Relaxed structures: P63/mmc NiAs(10-11) on P63/mmc Mg(10-10)

3 cells of NiAs(10-11) on 4 of Mg(10-10), with [11-2-3] along [1-210]; the film is strained by +2.2% and +1.4% in the plane and −1.5% along its normal. The learned potential PET-MAD placed the film on the substrate, for up to three pairs of terminations. DFT then relaxed up to 6 Å on each side of the interface, with the rest of the substrate held and the rest of the film rigid, and the same atoms of each slab alone.

The interface (30 As, 40 Mg and 30 Ni atoms), relaxed in r2SCAN+rVV10:
100
Lattice="-6.2835 0 0 -3.1418 -10.473 0 0 0 38.4" pbc="T T F"
Mg -6.288 -6.548 6.889
Mg -3.146 -6.548 6.889
Mg -6.287 -1.312 6.889
Mg -3.146 -1.312 6.889
Mg -7.858 -9.166 7.653
Mg -4.717 -9.166 7.653
Mg -4.717 -3.93 7.653
Mg -1.575 -3.93 7.653
Mg -7.857 -6.546 9.58
Mg -4.716 -6.546 9.58
Mg -4.716 -1.31 9.58
Mg -1.574 -1.31 9.58
Mg -6.285 -9.163 10.431
Mg -3.144 -9.163 10.431
Mg -6.285 -3.927 10.431
Mg -3.144 -3.927 10.431
Mg -6.284 -6.546 12.285
Mg -3.142 -6.546 12.285
Mg -6.284 -1.309 12.285
Mg -3.142 -1.309 12.285
Mg -7.854 -9.164 13.192
Mg -4.713 -9.164 13.192
Mg -4.713 -3.927 13.192
Mg -1.571 -3.927 13.192
Mg -4.715 -1.305 15.049
Mg -1.592 -1.3 15.02
Mg -7.829 -6.567 15.083
Mg -4.694 -6.537 15.087
Mg -6.33 -3.93 15.834
Mg -6.242 -9.187 15.912
Mg -3.087 -9.126 15.928
Mg -3.166 -3.932 15.899
Mg -6.313 -1.309 17.696
Mg -6.222 -6.565 17.832
Mg -3.21 -1.317 17.963
Mg -3.075 -6.474 18.086
Mg -4.821 -3.889 18.395
Mg -4.555 -9.407 18.544
Mg -1.702 -3.774 18.53
Mg -7.731 -9.087 18.572
Ni -1.446 -1.33 19.935
Ni -6.563 -5.18 20.047
Ni -5.801 -7.97 20.096
As -5.549 -0.736 20.391
As -3.556 -7.673 20.556
Ni -3.652 -2.12 20.79
As -4.702 -4.226 20.93
As -5.806 -10.177 21.047
Ni -2.687 -5.405 20.979
Ni -7.91 -9.082 21.087
As -1.491 -3.337 21.144
As -7.175 -6.853 21.427
Ni -4.842 -6.261 22.147
Ni -3.735 -9.68 22.207
Ni -5.717 -2.519 22.27
As -3.596 -1.97 23.278
As -7.96 -9.061 23.442
As -2.721 -5.516 23.405
Ni -1.552 -3.34 23.548
Ni -5.79 -10.218 23.558
As -4.755 -8.058 23.735
Ni -6.826 -6.716 23.684
As -5.751 -4.538 23.744
As -0.565 -1.051 23.758
Ni -2.663 -7.43 24.863
Ni -3.695 -3.854 24.858
Ni -4.701 -0.482 24.883
As -5.757 -10.257 25.966
As -6.805 -6.766 25.966
As -1.568 -3.275 25.966
Ni -4.713 -8.038 26.172
Ni -5.761 -4.547 26.172
Ni -0.525 -1.056 26.172
As -8.904 -9.309 26.376
As -3.668 -5.818 26.376
As -4.715 -2.327 26.376
Ni -6.801 -8.668 27.404
Ni -1.565 -5.177 27.404
Ni -2.612 -1.686 27.404
As -4.715 -8.039 28.632
As -5.763 -4.548 28.632
As -0.526 -1.057 28.632
Ni -8.862 -9.294 28.773
Ni -3.626 -5.803 28.773
Ni -4.673 -2.312 28.773
As -7.795 -7.067 28.882
As -2.559 -3.576 28.882
As -3.606 -0.085 28.882
Ni -4.691 -9.935 30.106
Ni -5.738 -6.444 30.106
Ni -6.785 -2.953 30.106
Ni -7.938 -7.118 31.131
Ni -2.702 -3.627 31.131
Ni -3.749 -0.136 31.131
As -8.818 -9.285 31.187
As -3.582 -5.794 31.187
As -4.629 -2.303 31.187
As -5.969 -8.424 31.561
As -7.016 -4.933 31.561
As -1.78 -1.442 31.561

The strained slab of P63/mmc NiAs(10-11) alone (30 As and 30 Ni atoms), relaxed in r2SCAN+rVV10:
60
Lattice="-6.2835 0 0 -3.1418 -10.473 0 0 0 25.6" pbc="T T F"
As -6.047 -10.356 7.348
As -7.094 -6.865 7.348
As -1.858 -3.374 7.348
As -3.723 -7.751 7.58
As -4.77 -4.26 7.58
As -5.817 -0.769 7.58
Ni -8.051 -9.063 7.837
Ni -2.815 -5.572 7.836
Ni -3.862 -2.08 7.837
Ni -5.849 -8.393 8.608
Ni -6.896 -4.902 8.608
Ni -1.66 -1.411 8.608
Ni -3.649 -9.635 9.235
Ni -4.696 -6.144 9.236
Ni -5.743 -2.653 9.236
As -7.795 -8.979 10.142
As -2.559 -5.488 10.142
As -3.606 -1.997 10.142
Ni -5.738 -10.258 10.473
Ni -6.785 -6.767 10.473
Ni -1.549 -3.276 10.474
As -4.693 -8.044 10.66
As -5.74 -4.553 10.66
As -0.504 -1.062 10.66
Ni -2.594 -7.405 11.71
Ni -3.641 -3.914 11.71
Ni -4.689 -0.423 11.71
As -5.746 -10.257 12.827
As -6.793 -6.766 12.827
As -1.557 -3.275 12.827
Ni -4.702 -8.038 13.032
Ni -5.749 -4.547 13.032
Ni -0.513 -1.056 13.032
As -8.892 -9.309 13.237
As -3.656 -5.818 13.237
As -4.703 -2.327 13.237
Ni -6.79 -8.669 14.265
Ni -1.553 -5.178 14.265
Ni -2.601 -1.687 14.265
As -4.704 -8.04 15.493
As -5.751 -4.549 15.493
As -0.515 -1.058 15.493
Ni -8.85 -9.294 15.634
Ni -3.614 -5.803 15.634
Ni -4.661 -2.312 15.634
As -7.783 -7.068 15.743
As -2.547 -3.577 15.743
As -3.594 -0.086 15.743
Ni -4.679 -9.935 16.967
Ni -5.727 -6.444 16.967
Ni -6.774 -2.953 16.967
As -8.807 -9.286 18.048
Ni -7.926 -7.118 17.991
As -3.57 -5.795 18.048
Ni -2.69 -3.627 17.991
As -4.618 -2.304 18.048
Ni -3.737 -0.136 17.991
As -5.957 -8.424 18.422
As -7.004 -4.933 18.422
As -1.768 -1.442 18.422

The interface (30 As, 40 Mg and 30 Ni atoms), relaxed in r2SCAN+rVV10:
100
Lattice="-6.2835 0 0 -3.1418 -10.473 0 0 0 38.4" pbc="T T F"
Mg -6.288 -6.548 6.947
Mg -3.146 -6.548 6.947
Mg -6.287 -1.312 6.947
Mg -3.146 -1.312 6.947
Mg -7.858 -9.166 7.711
Mg -4.717 -9.166 7.711
Mg -4.717 -3.93 7.711
Mg -1.575 -3.93 7.711
Mg -7.857 -6.546 9.638
Mg -4.716 -6.546 9.638
Mg -4.716 -1.31 9.638
Mg -1.574 -1.31 9.638
Mg -6.285 -9.163 10.489
Mg -3.144 -9.163 10.489
Mg -6.285 -3.927 10.489
Mg -3.144 -3.927 10.489
Mg -6.284 -6.546 12.344
Mg -3.142 -6.546 12.344
Mg -6.284 -1.309 12.344
Mg -3.142 -1.309 12.344
Mg -7.854 -9.164 13.25
Mg -4.713 -9.164 13.25
Mg -4.713 -3.927 13.25
Mg -1.571 -3.927 13.25
Mg -7.852 -6.519 15.147
Mg -4.705 -1.324 15.093
Mg -1.568 -1.27 15.147
Mg -4.71 -6.529 15.189
Mg -6.318 -9.162 15.905
Mg -3.062 -9.13 15.889
Mg -6.337 -3.91 15.896
Mg -3.141 -3.902 15.939
Mg -6.181 -1.35 17.926
Mg -3.204 -1.294 17.915
Mg -6.267 -6.606 18.017
Mg -3.121 -6.533 18.017
Mg -4.607 -9.314 18.251
Mg -4.811 -4.031 18.395
Mg -1.723 -3.741 18.639
Mg -7.82 -9.151 18.723
As -1.456 -1.41 20.17
As -6.625 -5.042 20.312
As -5.629 -8.407 20.383
Ni -4.577 -6.218 20.452
Ni -5.697 -2.745 20.494
As -4.692 -0.643 20.535
Ni -3.524 -9.745 20.588
As -2.624 -7.525 20.596
As -3.668 -4.037 20.705
Ni -1.544 -3.408 21.729
Ni -5.743 -10.421 21.764
Ni -6.764 -6.884 21.819
As -3.667 -9.765 22.916
As -4.652 -6.251 22.879
As -5.754 -2.776 22.875
Ni -2.6 -7.56 23.035
Ni -4.717 -0.554 23.005
Ni -3.636 -4.034 23.069
As -6.792 -8.826 23.255
As -7.829 -5.31 23.264
As -2.592 -1.826 23.251
Ni -4.659 -8.153 24.376
Ni -5.709 -4.665 24.369
Ni -0.461 -1.176 24.383
As -2.547 -7.517 25.453
As -3.595 -4.026 25.453
As -4.642 -0.535 25.453
Ni -6.74 -8.789 25.659
Ni -7.787 -5.298 25.659
Ni -2.551 -1.807 25.659
As -4.647 -10.06 25.863
As -5.694 -6.569 25.863
As -6.741 -3.078 25.863
Ni -8.815 -9.418 26.96
Ni -3.579 -5.927 26.96
Ni -4.626 -2.436 26.96
As -6.725 -8.783 28.084
As -7.773 -5.292 28.084
As -2.536 -1.801 28.084
Ni -4.617 -10.051 28.255
Ni -5.665 -6.56 28.255
Ni -6.712 -3.069 28.255
As -3.516 -7.813 28.397
As -4.563 -4.322 28.397
As -5.61 -0.831 28.397
Ni -7.771 -7.191 29.59
Ni -2.535 -3.7 29.59
Ni -3.582 -0.209 29.59
As -4.546 -10.029 30.634
As -5.594 -6.538 30.634
As -6.641 -3.047 30.634
Ni -3.611 -7.847 30.721
Ni -4.659 -4.356 30.721
Ni -5.706 -0.865 30.721
As -8.038 -9.188 31.24
As -2.801 -5.697 31.24
As -3.849 -2.206 31.24
Ni -5.947 -8.547 31.53
Ni -6.995 -5.056 31.53
Ni -1.758 -1.565 31.53

The strained slab of P63/mmc NiAs(10-11) alone (30 As and 30 Ni atoms), relaxed in r2SCAN+rVV10:
60
Lattice="-6.2835 0 0 -3.1418 -10.473 0 0 0 25.6" pbc="T T F"
As -5.434 -8.402 7.166
As -6.479 -4.91 7.165
As -1.246 -1.42 7.166
As -2.586 -7.536 7.517
As -3.636 -4.046 7.517
As -4.681 -0.553 7.517
Ni -3.463 -9.704 7.615
Ni -4.511 -6.214 7.614
Ni -5.558 -2.72 7.616
Ni -5.694 -10.378 8.585
Ni -6.742 -6.887 8.585
Ni -1.506 -3.398 8.585
As -3.616 -9.736 9.849
As -4.663 -6.245 9.849
Ni -2.563 -7.513 9.934
Ni -3.61 -4.02 9.934
As -5.712 -2.755 9.85
Ni -4.657 -0.531 9.933
As -6.727 -8.782 10.075
As -7.775 -5.291 10.075
As -2.538 -1.8 10.074
Ni -4.638 -8.144 11.314
Ni -5.686 -4.654 11.314
Ni -0.45 -1.162 11.314
As -2.525 -7.505 12.356
As -3.572 -4.014 12.356
As -4.619 -0.523 12.356
Ni -6.717 -8.777 12.562
Ni -7.764 -5.286 12.562
Ni -2.528 -1.795 12.562
As -4.624 -10.047 12.766
As -5.671 -6.556 12.766
As -6.719 -3.066 12.766
Ni -8.792 -9.406 13.863
Ni -3.556 -5.915 13.863
Ni -4.603 -2.424 13.863
As -6.702 -8.771 14.987
As -7.75 -5.28 14.987
As -2.514 -1.789 14.987
Ni -4.595 -10.039 15.158
Ni -5.642 -6.548 15.158
Ni -6.689 -3.057 15.158
As -3.493 -7.801 15.3
As -4.54 -4.31 15.3
As -5.588 -0.819 15.3
Ni -7.748 -7.178 16.494
Ni -2.512 -3.688 16.494
Ni -3.559 -0.197 16.494
As -4.524 -10.017 17.537
As -5.571 -6.525 17.537
As -6.618 -3.034 17.537
Ni -3.589 -7.834 17.624
Ni -4.636 -4.343 17.624
Ni -5.683 -0.852 17.624
As -8.015 -9.175 18.143
As -2.779 -5.684 18.143
As -3.826 -2.193 18.143
Ni -5.925 -8.535 18.433
Ni -6.972 -5.044 18.433
Ni -1.736 -1.553 18.433
